Relaxed crystal structures

Y13Ni6 (Im-3), relaxed in r2SCAN:
{"group": "Im-3", "cell": {"a": 9.903}, "sites": [["Y", "24g", 0, 0.1853, 0.3122], ["Y", "2a", 0, 0, 0], ["Ni", "12e", 0.1206, 0, 0.5]]}

Y12Ni6In (Im-3), relaxed in r2SCAN:
{"group": "Im-3", "cell": {"a": 9.732}, "sites": [["Y", "24g", 0, 0.1884, 0.3034], ["In", "2a", 0, 0, 0], ["Ni", "12e", 0.1201, 0, 0.5]]}

Y12Ni7 (Im-3), relaxed in r2SCAN:
{"group": "Im-3", "cell": {"a": 9.623}, "sites": [["Y", "24g", 0, 0.1861, 0.2995], ["Ni", "2a", 0, 0, 0], ["Ni", "12e", 0.1227, 0, 0.5]]}

Y12Ni5Cu2 (Imm2), relaxed in r2SCAN:
{"group": "Imm2", "cell": {"a": 9.581, "b": 9.744, "c": 9.731}, "sites": [["Y", "4d", 0, 0.1891, 0.3], ["Y", "4d", 0, 0.1886, 0.691], ["Y", "4c", 0.3013, 0, 0.1835], ["Y", "4c", 0.2931, 0, 0.8169], ["Y", "8e", 0.1864, 0.302, -0.005], ["Cu", "2a", 0, 0, -0.0089], ["Cu", "2b", 0, 0.5, 0.1233], ["Ni", "2b", 0, 0.5, 0.872], ["Ni", "4c", 0.1229, 0, 0.4949], ["Ni", "4d", 0, 0.3783, 0.4949]]}

Y11Mg2Ni6 (Cm), relaxed in r2SCAN:
{"group": "Im", "cell": {"a": 9.717, "b": 9.629, "c": 9.805, "beta": 90.39}, "sites": [["Mg", "2a", 0, 0, 0], ["Mg", "2a", 0.3002, 0, 0.1766], ["Y", "2a", 0.3036, 0, 0.8085], ["Y", "2a", 0.6978, 0, 0.1946], ["Y", "2a", 0.6886, 0, 0.8135], ["Y", "4b", 0.001, 0.1854, 0.3052], ["Y", "4b", -0.0047, 0.1934, 0.6978], ["Y", "4b", 0.187, 0.3055, 0.0029], ["Y", "4b", 0.8096, 0.3094, -0.0051], ["Ni", "2a", 0.1196, 0, 0.5364], ["Ni", "2a", 0.8813, 0, 0.4876], ["Ni", "4b", 0.5033, 0.1183, 0.0029], ["Ni", "2a", 0.497, 0, 0.3699], ["Ni", "2a", 0.5, 0, 0.6138]]}

Y12Ni5Pd2 (Imm2), relaxed in r2SCAN:
{"group": "Imm2", "cell": {"a": 9.634, "b": 9.696, "c": 9.703}, "sites": [["Y", "4d", 0, 0.1879, 0.3], ["Y", "4d", 0, 0.1931, 0.6915], ["Y", "4c", 0.3039, 0, 0.1883], ["Y", "4c", 0.2765, 0, 0.8272], ["Y", "8e", 0.1852, 0.3048, 0.0007], ["Pd", "2a", 0, 0, 0.002], ["Pd", "2b", 0, 0.5, 0.1525], ["Ni", "2b", 0, 0.5, 0.8792], ["Ni", "4c", 0.1211, 0, 0.4981], ["Ni", "4d", 0, 0.3802, 0.4911]]}

Y12Co3Ni4 (R3), relaxed in r2SCAN:
{"group": "R3", "cell": {"a": 13.606, "c": 8.377}, "sites": [["Ni", "3a", 0, 0, 0], ["Y", "9b", 0.1591, 0.1344, 0.2747], ["Y", "9b", -0.0345, -0.257, -0.1141], ["Y", "9b", 0.0362, 0.2672, 0.0315], ["Y", "9b", -0.1679, -0.1376, -0.3792], ["Co", "9b", 0.2006, -0.1018, 0.3618], ["Ni", "9b", 0.1238, -0.2561, 0.208]]}

Y12Ni5Si2 (Imm2), relaxed in r2SCAN:
{"group": "Imm2", "cell": {"a": 9.823, "b": 9.598, "c": 9.714}, "sites": [["Y", "4d", 0, 0.195, 0.3], ["Y", "4d", 0, 0.1908, 0.6986], ["Y", "4c", 0.3025, 0, 0.1922], ["Y", "4c", 0.2883, 0, 0.8277], ["Y", "8e", 0.1928, 0.3076, 0.001], ["Si", "2a", 0, 0, -0.0017], ["Si", "2b", 0, 0.5, 0.1307], ["Ni", "2b", 0, 0.5, 0.8837], ["Ni", "4c", 0.1154, 0, 0.4926], ["Ni", "4d", 0, 0.3765, 0.5021]]}

YNi3 (R-3m), relaxed in r2SCAN:
{"group": "R-3m", "cell": {"a": 4.931, "c": 24.131}, "sites": [["Y", "3a", 0, 0, 0], ["Y", "6c", 0, 0, 0.1387], ["Ni", "3b", 0, 0, 0.5], ["Ni", "6c", 0, 0, 0.3332], ["Ni", "18h", 0.5005, 0.4995, 0.0812]]}

Y11Sc2Ni6 (Cm), relaxed in r2SCAN:
{"group": "Im", "cell": {"a": 9.762, "b": 9.813, "c": 9.765, "beta": 90.07}, "sites": [["Sc", "2a", 0, 0, 0], ["Sc", "2a", 0.3132, 0, 0.1746], ["Y", "2a", 0.3071, 0, 0.8044], ["Y", "2a", 0.6903, 0, 0.1765], ["Y", "2a", 0.6862, 0, 0.81], ["Y", "4b", 0.0033, 0.1829, 0.3034], ["Y", "4b", -0.0018, 0.1888, 0.6892], ["Y", "4b", 0.189, 0.3058, -0.0045], ["Y", "4b", 0.8171, 0.3104, -0.0101], ["Ni", "2a", 0.1218, 0, 0.5094], ["Ni", "2a", 0.8802, 0, 0.4993], ["Ni", "4b", 0.483, 0.1216, -0.003], ["Ni", "2a", 0.497, 0, 0.3623], ["Ni", "2a", 0.5022, 0, 0.6082]]}

Y12Ni4Cu3 (Immm), relaxed in r2SCAN:
{"group": "Immm", "cell": {"a": 9.561, "b": 9.699, "c": 9.813}, "sites": [["Y", "8l", 0, 0.1956, 0.1918], ["Y", "8m", 0.3113, 0, 0.2003], ["Y", "8n", 0.2917, 0.3191, 0], ["Ni", "4e", 0.1212, 0, 0], ["Ni", "4i", 0, 0, 0.3796], ["Cu", "2d", 0.5, 0, 0.5], ["Cu", "4h", 0, 0.3734, 0.5]]}

Y2Ni17 (R-3m), relaxed in r2SCAN:
{"group": "R-3m", "cell": {"a": 8.222, "c": 11.936}, "sites": [["Y", "6c", 0, 0, 0.3406], ["Ni", "6c", 0, 0, 0.0984], ["Ni", "9d", 0.5, 0, 0.5], ["Ni", "18f", 0.2913, 0, 0], ["Ni", "18h", 0.5005, 0.4995, 0.1547]]}
